Relaxed structures from a DFT study of Cl substituting for Ti at the (113) twin boundary in C54 TiSi2

They can include metastable forms and reference structures, such as a clean host or a free molecule. Learned potentials proposed many of the starting structures, and made any amorphous part.

A periodic cell (ClSi96Ti47), relaxed in r2SCAN with the first 20 atoms held:
144
Lattice="9.5151 0 0 3.6002 7.5218 0 0 0 28.5201" pbc="T T T"
Si 4.846 6.03 0.62
Si 9.604 6.03 0.62
Si 2.332 2.714 0.798
Si 7.089 2.714 0.798
Si 7.17 7.119 0.988
Si 11.927 7.119 0.988
Ti 4.736 3.611 1.325
Ti 9.494 3.611 1.325
Ti 1.089 0.76 1.959
Ti 5.847 0.76 1.959
Si 5.851 3.106 26.731
Si 10.609 3.106 26.731
Si 4.641 5.986 26.879
Si 9.398 5.986 26.879
Ti 3.598 1.864 27.319
Ti 8.355 1.864 27.319
Si 1.187 0.91 28.019
Si 5.945 0.91 28.019
Ti 2.397 4.916 28.019
Ti 7.155 4.916 28.019
Si 2.342 4.866 2.129
Si 7.1 4.866 2.129
Si 3.521 1.888 2.754
Si 8.28 1.889 2.753
Si 4.781 5.922 3.009
Si 9.542 5.919 3.01
Si 5.925 3.065 3.501
Si 10.679 3.069 3.502
Ti 7.13 7.049 3.664
Ti 11.885 7.05 3.661
Ti 3.525 4.153 4.295
Ti 8.283 4.155 4.296
Si 1.114 0.712 4.485
Si 5.868 0.71 4.488
Si 5.921 5.309 5.106
Si 10.674 5.311 5.116
Si 3.56 1.804 5.256
Si 8.312 1.806 5.252
Si 3.587 6.417 5.822
Si 8.347 6.413 5.836
Ti 5.916 2.944 6.033
Ti 10.677 2.944 6.036
Ti 2.338 0.042 6.612
Ti 7.096 0.038 6.611
Si 3.503 4.108 6.833
Si 8.281 4.103 6.831
Si 4.687 1.178 7.399
Si 9.452 1.179 7.383
Si 5.947 5.209 7.585
Si 10.717 5.2 7.613
Si 7.142 2.278 8.145
Si 2.383 2.3 8.16
Ti 8.327 6.347 8.389
Ti 3.538 6.354 8.363
Ti 4.732 3.435 8.944
Ti 9.486 3.452 8.983
Si 5.911 7.5 9.146
Si 10.646 7.484 9.164
Si 7.119 4.573 9.699
Si 2.285 4.612 9.808
Si 4.776 1.064 9.902
Si 9.492 1.092 9.866
Si 4.779 5.691 10.446
Ti 2.369 2.231 10.695
Ti 7.108 2.245 10.664
Si 9.49 5.721 10.668
Ti 7.087 6.832 11.321
Ti 11.937 6.811 11.277
Si 4.691 3.435 11.508
Si 9.53 3.425 11.565
Si 1.115 0.434 11.957
Si 5.979 0.361 11.993
Si 6.982 4.385 12.165
Si 2.441 4.372 12.419
Si 3.813 1.496 12.6
Si 8.44 1.521 12.609
Ti 4.72 5.555 12.961
Ti 6.008 2.529 13.723
Si 11.908 6.604 13.727
Ti 1.256 2.492 13.764
Si 6.187 7.348 13.891
Cl 8.613 5.892 14.175
Si 3.885 1.528 14.924
Si 8.366 1.549 14.87
Si 10.854 4.737 14.996
Si 5.974 4.825 15.028
Si 1.001 0.456 15.49
Si 6.125 0.534 15.453
Ti 3.683 3.87 15.663
Ti 8.424 3.957 15.66
Ti 7.38 6.739 16.204
Ti 12.001 6.73 16.2
Si 1.358 2.654 16.452
Si 6.071 2.739 16.453
Si 4.87 5.628 17.049
Si 9.721 5.58 17.116
Si 3.59 1.58 17.32
Si 8.361 1.584 17.308
Si 2.462 4.482 17.809
Si 7.249 4.487 17.828
Ti 1.259 0.465 17.999
Ti 6.017 0.469 17.987
Ti 4.849 3.37 18.604
Ti 9.626 3.355 18.595
Si 7.275 6.806 18.786
Si 12.032 6.807 18.782
Si 2.467 2.212 19.431
Si 7.224 2.212 19.417
Si 4.816 5.713 19.561
Si 9.568 5.703 19.582
Si 4.792 1.097 20.138
Si 9.546 1.101 20.14
Ti 2.456 4.573 20.344
Ti 7.21 4.572 20.348
Ti 6.037 7.474 20.919
Ti 10.794 7.473 20.918
Si 4.85 3.408 21.142
Si 9.607 3.411 21.142
Si 3.677 6.328 21.71
Si 8.431 6.327 21.718
Si 2.4 2.305 21.914
Si 7.158 2.307 21.911
Si 5.975 5.213 22.461
Si 10.739 5.21 22.461
Ti 4.804 1.154 22.675
Ti 9.562 1.153 22.674
Ti 3.619 4.071 23.273
Ti 8.376 4.071 23.276
Si 6.049 7.518 23.46
Si 10.806 7.518 23.458
Si 6.015 2.907 24.083
Si 10.772 2.908 24.084
Si 3.587 6.435 24.22
Si 8.345 6.435 24.224
Si 3.565 1.8 24.791
Si 8.322 1.801 24.789
Ti 6.012 5.252 24.99
Ti 10.769 5.253 24.989
Ti 1.21 0.7 25.592
Ti 5.969 0.7 25.592
Si 3.62 4.06 25.838
Si 8.377 4.059 25.838
Si 7.158 7.059 26.385
Si 11.918 7.059 26.381

A periodic cell (ClSi96Ti47), relaxed in r2SCAN with the first 20 atoms held:
144
Lattice="9.5151 0 0 3.6002 7.5218 0 0 0 28.5201" pbc="T T T"
Si 4.846 6.03 0.62
Si 9.604 6.03 0.62
Si 2.332 2.714 0.798
Si 7.089 2.714 0.798
Si 7.17 7.119 0.988
Si 11.927 7.119 0.988
Ti 4.736 3.611 1.325
Ti 9.494 3.611 1.325
Ti 1.089 0.76 1.959
Ti 5.847 0.76 1.959
Si 5.851 3.106 26.731
Si 10.609 3.106 26.731
Si 4.641 5.986 26.879
Si 9.398 5.986 26.879
Ti 3.598 1.864 27.319
Ti 8.355 1.864 27.319
Si 1.187 0.91 28.019
Si 5.945 0.91 28.019
Ti 2.397 4.916 28.019
Ti 7.155 4.916 28.019
Si 2.332 4.87 2.13
Si 7.094 4.87 2.129
Si 3.516 1.903 2.76
Si 8.274 1.901 2.76
Si 4.764 5.93 3.008
Si 9.526 5.928 3.012
Si 5.909 3.079 3.507
Si 10.667 3.08 3.511
Ti 7.112 7.064 3.662
Ti 11.868 7.062 3.665
Ti 3.504 4.173 4.303
Ti 8.263 4.171 4.304
Si 1.09 0.73 4.49
Si 5.848 0.73 4.492
Si 5.896 5.334 5.106
Si 10.65 5.333 5.124
Si 3.529 1.828 5.265
Si 8.287 1.823 5.267
Si 3.553 6.446 5.84
Si 8.31 6.446 5.836
Ti 5.884 2.974 6.039
Ti 10.642 2.969 6.05
Ti 2.3 0.078 6.626
Ti 7.057 0.069 6.632
Si 3.465 4.137 6.84
Si 8.24 4.134 6.843
Si 4.647 1.232 7.415
Si 9.407 1.22 7.422
Si 5.883 5.245 7.574
Si 10.669 5.234 7.615
Si 2.338 2.337 8.187
Si 7.097 2.33 8.16
Ti 3.495 6.39 8.386
Ti 8.261 6.405 8.373
Ti 4.68 3.493 8.978
Ti 9.44 3.482 8.998
Si 2.245 0.031 9.165
Si 6.999 0.024 9.177
Si 7.023 4.635 9.672
Si 2.266 4.638 9.803
Si 4.713 1.131 9.926
Si 9.451 1.108 9.931
Si 4.722 5.748 10.524
Si 9.456 5.757 10.529
Ti 2.272 2.272 10.738
Ti 7.033 2.294 10.696
Ti 7.065 6.924 11.281
Ti 11.818 6.857 11.317
Si 4.665 3.472 11.516
Si 9.412 3.476 11.572
Si 1.067 0.464 12.131
Si 5.835 0.513 12.109
Si 7.092 4.48 12.1
Si 2.31 4.484 12.345
Si 8.367 1.546 12.623
Si 3.614 1.681 12.763
Ti 4.717 5.598 13.117
Ti 9.288 5.685 13.116
Ti 5.975 2.65 13.708
Ti 10.598 2.621 13.744
Si 6.864 6.973 13.708
Si 11.698 6.668 13.762
Si 7.089 4.806 14.4
Si 1.062 0.136 14.922
Si 8.405 1.434 14.906
Cl 4.363 4.046 14.877
Si 10.815 4.829 15.046
Si 3.08 1.482 15.061
Si 5.949 0.349 15.265
Ti 8.603 3.732 15.842
Ti 7.338 6.676 16.177
Ti 12.118 6.721 16.247
Si 1.454 2.727 16.436
Si 6.322 2.502 16.477
Si 9.704 5.6 17.06
Si 4.92 5.529 17.217
Si 3.731 1.496 17.341
Si 8.428 1.507 17.338
Si 2.676 4.425 17.717
Si 7.181 4.479 17.75
Ti 1.321 0.426 17.943
Ti 6.092 0.392 17.976
Ti 4.947 3.314 18.627
Ti 9.698 3.309 18.586
Si 12.065 6.733 18.792
Si 7.315 6.766 18.772
Si 2.527 2.168 19.397
Si 7.281 2.165 19.419
Si 4.863 5.695 19.613
Si 9.626 5.669 19.557
Si 9.619 1.028 20.12
Si 4.851 1.059 20.127
Ti 2.501 4.527 20.33
Ti 7.242 4.537 20.325
Ti 10.838 7.438 20.92
Ti 6.097 7.452 20.933
Si 4.887 3.382 21.149
Si 9.648 3.368 21.128
Si 3.706 6.298 21.724
Si 8.479 6.291 21.706
Si 2.436 2.284 21.903
Si 7.196 2.272 21.905
Si 6.023 5.188 22.463
Si 10.767 5.182 22.453
Ti 4.831 1.125 22.672
Ti 9.59 1.129 22.673
Ti 8.411 4.044 23.265
Ti 3.65 4.053 23.274
Si 6.072 7.502 23.465
Si 10.83 7.491 23.459
Si 6.043 2.89 24.079
Si 10.802 2.892 24.074
Si 3.605 6.417 24.23
Si 8.365 6.412 24.219
Si 3.587 1.788 24.788
Si 8.344 1.785 24.787
Ti 6.024 5.238 24.993
Ti 10.782 5.237 24.993
Ti 1.228 0.692 25.593
Ti 5.984 0.689 25.59
Si 3.63 4.052 25.838
Si 8.389 4.051 25.835
Si 7.169 7.055 26.379
Si 11.923 7.054 26.383

A periodic cell (ClSi96Ti47), relaxed in r2SCAN with the first 20 atoms held:
144
Lattice="9.5151 0 0 3.6002 7.5218 0 0 0 28.5201" pbc="T T T"
Si 4.846 6.03 0.62
Si 9.604 6.03 0.62
Si 2.332 2.714 0.798
Si 7.089 2.714 0.798
Si 7.17 7.119 0.988
Si 11.927 7.119 0.988
Ti 4.736 3.611 1.325
Ti 9.494 3.611 1.325
Ti 1.089 0.76 1.959
Ti 5.847 0.76 1.959
Si 5.851 3.106 26.731
Si 10.609 3.106 26.731
Si 4.641 5.986 26.879
Si 9.398 5.986 26.879
Ti 3.598 1.864 27.319
Ti 8.355 1.864 27.319
Si 1.187 0.91 28.019
Si 5.945 0.91 28.019
Ti 2.397 4.916 28.019
Ti 7.155 4.916 28.019
Si 2.334 4.869 2.13
Si 7.092 4.87 2.129
Si 3.517 1.901 2.762
Si 8.275 1.901 2.76
Si 4.768 5.927 3.012
Si 9.528 5.929 3.012
Si 5.908 3.08 3.509
Si 10.667 3.08 3.51
Ti 7.112 7.061 3.662
Ti 11.87 7.062 3.663
Ti 3.506 4.17 4.305
Ti 8.263 4.172 4.301
Si 1.091 0.728 4.495
Si 5.85 0.729 4.49
Si 5.893 5.333 5.124
Si 10.652 5.338 5.122
Si 3.526 1.823 5.268
Si 8.287 1.827 5.264
Si 3.552 6.446 5.841
Si 8.313 6.447 5.835
Ti 5.886 2.969 6.047
Ti 10.639 2.975 6.046
Ti 2.299 0.067 6.637
Ti 7.057 0.078 6.631
Si 3.485 4.137 6.849
Si 8.223 4.144 6.837
Si 4.651 1.224 7.419
Si 9.41 1.219 7.414
Si 5.923 5.216 7.615
Si 10.681 5.252 7.612
Si 2.339 2.337 8.165
Si 7.098 2.344 8.184
Ti 3.517 6.389 8.378
Ti 8.248 6.4 8.376
Ti 4.668 3.485 9.026
Ti 9.45 3.497 8.953
Si 2.238 0.023 9.192
Si 7.015 0.027 9.176
Si 7.023 4.634 9.823
Si 2.276 4.673 9.795
Si 4.682 1.123 9.937
Si 9.413 1.151 9.913
Si 4.742 5.697 10.537
Si 9.475 5.751 10.483
Ti 2.266 2.296 10.665
Ti 7.064 2.275 10.742
Ti 7.107 6.813 11.313
Ti 11.812 6.908 11.357
Si 9.46 3.532 11.472
Si 4.558 3.479 11.63
Si 1.152 0.37 11.86
Si 5.759 0.49 12.084
Si 2.203 4.458 12.407
Si 7.267 4.339 12.53
Si 3.499 1.548 12.643
Si 7.995 1.513 12.863
Ti 9.386 5.684 13.041
Ti 4.522 5.724 13.134
Si 6.823 6.744 13.748
Ti 5.796 2.62 13.796
Si 11.672 6.739 13.828
Cl 9.788 2.21 14.024
Si 5.586 0.077 14.759
Si 3.627 1.469 14.955
Si 10.874 4.739 14.973
Si 6.085 4.833 15.009
Si 7.477 1.266 15.297
Si 4.924 7.359 15.362
Ti 8.454 3.741 15.539
Ti 3.719 3.851 15.718
Ti 7.387 6.678 16.241
Ti 12.143 6.644 16.289
Si 1.5 2.697 16.52
Si 6.013 2.763 16.477
Si 9.711 5.528 17.001
Si 4.986 5.543 17.105
Si 3.673 1.505 17.336
Si 8.516 1.501 17.348
Si 7.314 4.405 17.781
Ti 1.313 0.429 17.918
Ti 6.085 0.407 17.893
Si 2.505 4.46 17.855
Ti 4.893 3.326 18.617
Ti 9.665 3.334 18.599
Si 7.324 6.747 18.788
Si 12.059 6.767 18.814
Si 2.499 2.176 19.423
Si 7.264 2.153 19.387
Si 9.627 5.684 19.536
Si 4.862 5.683 19.581
Si 4.851 1.05 20.101
Si 9.599 1.067 20.128
Ti 7.259 4.524 20.327
Ti 2.502 4.54 20.368
Ti 6.086 7.447 20.916
Ti 10.837 7.445 20.923
Si 4.895 3.37 21.145
Si 9.652 3.381 21.141
Si 3.717 6.308 21.721
Si 8.479 6.29 21.702
Si 2.432 2.279 21.911
Si 7.191 2.279 21.899
Si 6.016 5.188 22.451
Si 10.766 5.193 22.465
Ti 4.831 1.125 22.66
Ti 9.59 1.134 22.673
Ti 8.404 4.05 23.269
Ti 3.649 4.052 23.27
Si 6.072 7.499 23.457
Si 10.831 7.502 23.461
Si 6.043 2.888 24.074
Si 10.8 2.893 24.084
Si 3.608 6.418 24.225
Si 8.365 6.417 24.216
Si 3.588 1.789 24.782
Si 8.342 1.79 24.788
Ti 6.024 5.239 24.989
Ti 10.782 5.242 24.994
Ti 1.228 0.691 25.59
Ti 5.984 0.69 25.59
Si 3.63 4.052 25.835
Si 8.387 4.053 25.836
Si 7.168 7.056 26.378
Si 11.925 7.057 26.381

A periodic cell (ClSi96Ti47), relaxed in r2SCAN with the first 20 atoms held:
144
Lattice="9.5151 0 0 3.6002 7.5218 0 0 0 28.5201" pbc="T T T"
Si 4.846 6.03 0.62
Si 9.604 6.03 0.62
Si 2.332 2.714 0.798
Si 7.089 2.714 0.798
Si 7.17 7.119 0.988
Si 11.927 7.119 0.988
Ti 4.736 3.611 1.325
Ti 9.494 3.611 1.325
Ti 1.089 0.76 1.959
Ti 5.847 0.76 1.959
Si 5.851 3.106 26.731
Si 10.609 3.106 26.731
Si 4.641 5.986 26.879
Si 9.398 5.986 26.879
Ti 3.598 1.864 27.319
Ti 8.355 1.864 27.319
Si 1.187 0.91 28.019
Si 5.945 0.91 28.019
Ti 2.397 4.916 28.019
Ti 7.155 4.916 28.019
Si 2.346 4.864 2.126
Si 7.103 4.865 2.126
Si 3.524 1.883 2.749
Si 8.28 1.884 2.751
Si 4.787 5.917 3.007
Si 9.544 5.917 3.007
Si 5.931 3.06 3.495
Si 10.688 3.059 3.497
Ti 7.134 7.044 3.658
Ti 11.892 7.043 3.659
Ti 3.534 4.144 4.287
Ti 8.292 4.142 4.285
Si 1.119 0.703 4.483
Si 5.88 0.703 4.482
Si 5.93 5.297 5.104
Si 10.688 5.295 5.102
Si 3.565 1.794 5.246
Si 8.327 1.793 5.251
Si 3.599 6.402 5.815
Si 8.357 6.399 5.811
Ti 5.932 2.93 6.026
Ti 10.688 2.931 6.028
Ti 2.35 0.021 6.601
Ti 7.109 0.022 6.602
Si 3.536 4.088 6.822
Si 8.285 4.087 6.82
Si 4.708 1.162 7.371
Si 9.464 1.165 7.389
Si 5.979 5.184 7.592
Si 10.732 5.186 7.586
Si 2.404 2.275 8.139
Si 7.159 2.277 8.141
Ti 8.327 6.335 8.347
Ti 3.573 6.336 8.353
Ti 9.516 3.411 8.942
Ti 4.762 3.406 8.95
Si 5.917 7.482 9.142
Si 10.693 7.485 9.145
Si 2.367 4.569 9.748
Si 7.113 4.57 9.765
Si 4.747 1.039 9.853
Si 9.537 1.04 9.904
Si 9.564 5.684 10.446
Si 4.801 5.666 10.452
Ti 2.361 2.219 10.664
Ti 7.13 2.223 10.671
Ti 7.159 6.769 11.29
Ti 11.888 6.812 11.318
Si 4.724 3.367 11.537
Si 9.534 3.438 11.49
Si 5.877 0.43 11.977
Si 1.193 0.398 12.052
Si 2.453 4.405 12.273
Si 7.29 4.34 12.422
Si 3.683 1.454 12.586
Si 8.546 1.548 12.593
Ti 4.802 5.538 12.949
Ti 9.54 5.55 12.967
Ti 10.741 2.573 13.749
Ti 5.948 2.558 13.752
Si 7.205 6.514 13.752
Si 10.921 7.376 13.892
Si 3.598 1.547 14.844
Cl 3.508 6.188 14.764
Si 8.576 1.61 14.917
Si 6.07 4.762 15.037
Si 10.721 4.81 15.045
Si 5.733 0.505 15.486
Si 1.37 0.62 15.472
Ti 8.409 3.94 15.641
Ti 3.659 3.949 15.659
Ti 7.206 6.765 16.254
Si 6.124 2.677 16.459
Si 10.784 2.79 16.485
Si 9.61 5.631 17.101
Si 4.982 5.54 17.191
Si 8.393 1.472 17.333
Si 3.575 1.627 17.305
Si 2.478 4.516 17.816
Si 7.219 4.486 17.836
Ti 1.279 0.474 18.03
Ti 5.972 0.497 18.018
Ti 4.867 3.351 18.619
Ti 9.584 3.381 18.622
Si 11.994 6.861 18.661
Si 7.259 6.819 18.805
Si 2.443 2.241 19.425
Si 7.238 2.228 19.421
Si 4.774 5.709 19.608
Si 9.56 5.722 19.585
Si 9.521 1.095 20.145
Si 4.781 1.113 20.16
Ti 2.429 4.596 20.339
Ti 7.205 4.578 20.372
Ti 6.012 7.488 20.921
Ti 10.789 7.48 20.912
Si 4.842 3.421 21.157
Si 9.596 3.405 21.155
Si 3.646 6.343 21.72
Si 8.419 6.342 21.721
Si 2.392 2.318 21.918
Si 7.147 2.312 21.91
Si 5.963 5.224 22.469
Si 10.721 5.222 22.466
Ti 4.796 1.162 22.684
Ti 9.556 1.165 22.685
Ti 3.609 4.081 23.282
Ti 8.364 4.081 23.28
Si 2.441 0.006 23.462
Si 7.198 0.005 23.457
Si 6.009 2.913 24.088
Si 10.764 2.916 24.088
Si 3.581 6.443 24.228
Si 8.338 6.442 24.226
Si 3.559 1.805 24.795
Si 8.315 1.805 24.794
Ti 6.008 5.258 24.991
Ti 10.768 5.258 24.992
Ti 1.206 0.704 25.595
Ti 5.962 0.704 25.594
Si 3.616 4.063 25.842
Si 8.375 4.061 25.842
Si 7.157 7.061 26.386
Si 11.914 7.061 26.387

A periodic cell (ClSi96Ti47), relaxed in r2SCAN with the first 20 atoms held:
144
Lattice="9.5151 0 0 3.6002 7.5218 0 0 0 28.5201" pbc="T T T"
Si 4.846 6.03 0.62
Si 9.604 6.03 0.62
Si 2.332 2.714 0.798
Si 7.089 2.714 0.798
Si 7.17 7.119 0.988
Si 11.927 7.119 0.988
Ti 4.736 3.611 1.325
Ti 9.494 3.611 1.325
Ti 1.089 0.76 1.959
Ti 5.847 0.76 1.959
Si 5.851 3.106 26.731
Si 10.609 3.106 26.731
Si 4.641 5.986 26.879
Si 9.398 5.986 26.879
Ti 3.598 1.864 27.319
Ti 8.355 1.864 27.319
Si 1.187 0.91 28.019
Si 5.945 0.91 28.019
Ti 2.397 4.916 28.019
Ti 7.155 4.916 28.019
Si 2.357 4.865 2.12
Si 7.115 4.864 2.125
Si 3.532 1.879 2.746
Si 8.288 1.884 2.75
Si 4.806 5.92 3.006
Si 9.56 5.922 3.004
Si 5.95 3.056 3.491
Si 10.707 3.058 3.479
Ti 7.16 7.04 3.658
Ti 11.915 7.042 3.652
Ti 3.557 4.137 4.267
Ti 8.318 4.139 4.276
Si 1.157 0.703 4.476
Si 5.913 0.702 4.482
Si 5.965 5.282 5.085
Si 10.724 5.289 5.082
Si 3.616 1.788 5.238
Si 8.371 1.791 5.245
Si 3.633 6.398 5.788
Si 8.405 6.393 5.803
Ti 5.977 2.925 6.031
Ti 10.737 2.924 6
Ti 2.398 0.012 6.593
Ti 7.157 0.019 6.597
Si 3.59 4.075 6.795
Si 8.335 4.064 6.812
Si 4.763 1.15 7.391
Si 9.52 1.172 7.39
Si 10.778 5.185 7.548
Si 6.03 5.184 7.567
Si 2.466 2.273 8.1
Si 7.226 2.236 8.163
Ti 3.659 6.33 8.298
Ti 8.418 6.317 8.334
Ti 4.832 3.383 8.914
Ti 9.587 3.381 8.913
Si 5.986 7.5 9.135
Si 10.859 7.425 9.165
Si 2.44 4.565 9.611
Si 7.198 4.5 9.677
Si 4.994 0.996 9.896
Si 9.564 0.985 9.893
Si 9.513 5.58 10.438
Si 4.883 5.673 10.383
Ti 2.438 2.238 10.607
Ti 7.22 2.144 10.784
Ti 7.26 6.836 11.292
Si 4.751 3.368 11.433
Si 9.84 3.384 11.423
Si 1.239 0.439 12.07
Si 7.107 4.5 12.096
Cl 11.305 7.207 12.245
Si 5.643 0.632 12.354
Si 3.443 1.539 12.692
Ti 4.968 5.547 12.843
Si 2.901 4.163 12.914
Ti 9.509 5.583 12.989
Si 8.353 2.909 13.141
Ti 10.753 2.609 13.842
Ti 5.859 2.751 13.787
Si 7.245 6.522 13.81
Si 3.367 6.198 14.387
Si 3.479 1.417 14.948
Si 8.252 1.432 14.934
Si 5.923 4.932 15.106
Si 10.767 4.899 15.081
Si 5.962 0.371 15.171
Si 1.142 0.454 15.438
Ti 8.339 3.915 15.632
Ti 3.598 3.869 15.669
Ti 7.225 6.783 16.308
Si 5.976 2.68 16.407
Ti 11.854 6.828 16.384
Si 10.713 2.728 16.487
Si 9.54 5.627 17.087
Si 4.747 5.671 17.078
Si 3.507 1.619 17.333
Si 8.277 1.686 17.309
Si 2.361 4.501 17.833
Si 7.122 4.475 17.811
Ti 1.157 0.503 18.029
Ti 5.925 0.485 17.956
Ti 4.774 3.385 18.599
Ti 9.52 3.398 18.64
Si 7.177 6.822 18.816
Si 11.951 6.841 18.866
Si 2.381 2.234 19.438
Si 7.134 2.221 19.429
Si 4.746 5.721 19.59
Si 9.505 5.739 19.582
Si 4.721 1.109 20.137
Si 9.465 1.135 20.172
Ti 2.39 4.584 20.369
Ti 7.144 4.582 20.352
Ti 5.964 7.491 20.936
Ti 10.718 7.494 20.952
Si 4.787 3.419 21.143
Si 9.546 3.434 21.165
Si 3.611 6.343 21.728
Si 8.369 6.337 21.722
Si 2.351 2.321 21.924
Si 7.107 2.327 21.922
Si 5.923 5.221 22.467
Si 10.682 5.229 22.478
Ti 4.761 1.164 22.679
Ti 9.517 1.167 22.693
Ti 3.572 4.081 23.285
Ti 8.326 4.085 23.291
Si 2.413 0.002 23.467
Si 7.169 0.008 23.477
Si 5.975 2.913 24.089
Si 10.734 2.916 24.092
Si 3.562 6.442 24.231
Si 8.317 6.446 24.229
Si 3.533 1.807 24.796
Si 8.287 1.811 24.801
Ti 5.996 5.256 24.992
Ti 10.754 5.257 24.996
Ti 1.184 0.705 25.597
Ti 5.94 0.706 25.599
Si 3.609 4.063 25.843
Si 8.365 4.064 25.846
Si 7.145 7.06 26.39
Si 11.903 7.062 26.39

A slab (ClSi96Ti47), relaxed in r2SCAN with the first 20 atoms held:
144
Lattice="9.5151 0 0 3.6002 7.5218 0 0 0 40.75" pbc="T T F"
Si 5.832 3.123 18.405
Si 10.589 3.123 18.405
Si 4.633 6.003 18.535
Si 9.391 6.003 18.535
Ti 3.577 1.875 18.972
Ti 8.335 1.875 18.972
Si 1.158 0.936 19.682
Si 5.915 0.936 19.682
Ti 2.395 4.929 19.682
Ti 7.152 4.929 19.682
Si 4.847 6.037 20.796
Si 9.605 6.037 20.796
Si 2.337 2.722 20.983
Si 7.095 2.722 20.983
Si 7.171 7.128 21.169
Si 11.928 7.128 21.169
Ti 4.743 3.61 21.492
Ti 9.501 3.61 21.492
Ti 1.103 0.764 22.145
Ti 5.861 0.764 22.145
Si 3.623 1.437 6.5
Si 8.379 1.437 6.5
Si 5.986 4.774 6.722
Si 10.744 4.774 6.723
Si 1.207 0.368 7.071
Si 5.965 0.368 7.07
Ti 3.626 3.853 7.303
Ti 8.383 3.853 7.303
Si 5.994 2.652 7.944
Si 10.752 2.652 7.944
Ti 7.216 6.765 7.853
Ti 11.973 6.765 7.853
Si 4.798 5.711 8.592
Si 9.555 5.711 8.592
Si 3.582 1.589 8.893
Si 8.34 1.589 8.892
Si 2.404 4.487 9.41
Si 7.162 4.487 9.41
Ti 1.212 0.486 9.661
Ti 5.97 0.486 9.661
Ti 4.811 3.353 10.214
Ti 9.569 3.353 10.214
Si 7.216 6.82 10.403
Si 11.974 6.82 10.403
Si 2.438 2.229 11.026
Si 7.195 2.23 11.026
Si 4.76 5.723 11.156
Si 9.518 5.723 11.156
Si 4.736 1.112 11.779
Si 9.494 1.112 11.779
Ti 2.406 4.583 11.959
Ti 7.164 4.583 11.959
Ti 5.988 7.487 12.543
Ti 10.745 7.487 12.543
Si 4.803 3.428 12.766
Si 9.56 3.428 12.766
Si 3.641 6.334 13.337
Si 8.398 6.334 13.337
Si 2.361 2.324 13.533
Si 7.119 2.324 13.533
Si 5.945 5.223 14.09
Si 10.703 5.223 14.09
Ti 4.767 1.169 14.316
Ti 9.525 1.169 14.316
Ti 3.588 4.081 14.92
Ti 8.346 4.081 14.92
Si 2.417 0.014 15.095
Si 7.175 0.014 15.095
Si 5.989 2.917 15.717
Si 10.747 2.917 15.717
Si 3.559 6.45 15.858
Si 8.317 6.45 15.858
Si 3.535 1.816 16.439
Si 8.293 1.816 16.439
Ti 5.987 5.264 16.627
Ti 10.744 5.264 16.627
Ti 1.188 0.714 17.243
Ti 5.945 0.714 17.243
Si 3.605 4.074 17.487
Si 8.362 4.074 17.487
Si 7.144 7.067 18.029
Si 11.901 7.067 18.028
Si 2.36 4.874 22.314
Si 7.117 4.873 22.314
Si 3.533 1.901 22.945
Si 8.289 1.904 22.946
Si 4.799 5.927 23.193
Si 9.555 5.928 23.192
Si 5.936 3.08 23.693
Si 10.694 3.079 23.689
Ti 7.148 7.059 23.847
Ti 11.906 7.061 23.848
Ti 3.538 4.166 24.488
Ti 8.294 4.168 24.492
Si 1.135 0.723 24.68
Si 5.894 0.722 24.678
Si 5.933 5.325 25.306
Si 10.693 5.327 25.301
Si 3.58 1.817 25.452
Si 8.344 1.821 25.454
Si 3.602 6.438 26.02
Si 8.361 6.434 26.022
Ti 5.949 2.958 26.242
Ti 10.703 2.962 26.235
Ti 2.354 0.06 26.823
Ti 7.11 0.071 26.816
Si 3.552 4.122 27.031
Si 8.293 4.122 27.038
Si 4.71 1.204 27.595
Si 9.466 1.217 27.611
Si 5.987 5.216 27.792
Si 10.739 5.233 27.778
Si 2.41 2.315 28.367
Si 7.167 2.317 28.403
Ti 3.601 6.387 28.553
Ti 8.337 6.38 28.57
Ti 4.748 3.473 29.197
Ti 9.539 3.476 29.165
Si 5.963 7.51 29.396
Si 10.687 7.509 29.361
Si 2.367 4.663 29.928
Si 7.109 4.588 29.971
Si 4.764 1.076 30.11
Si 9.543 1.126 30.119
Si 4.812 5.738 30.706
Si 9.561 5.699 30.702
Ti 2.393 2.291 30.894
Ti 7.192 2.173 30.974
Ti 11.942 6.887 31.46
Ti 7.151 6.781 31.615
Si 9.705 3.452 31.739
Si 4.67 3.475 31.79
Si 1.184 0.479 32.173
Si 5.704 0.492 32.275
Si 7.515 4.225 32.356
Si 2.374 4.51 32.382
Si 3.677 1.552 32.905
Ti 4.703 5.745 33.23
Ti 9.547 5.72 33.264
Si 7.589 0.693 33.547
Ti 5.985 2.714 33.788
Si 11.89 5.981 34.242
Si 7.039 5.344 34.255
Cl 3.873 2.189 35.026
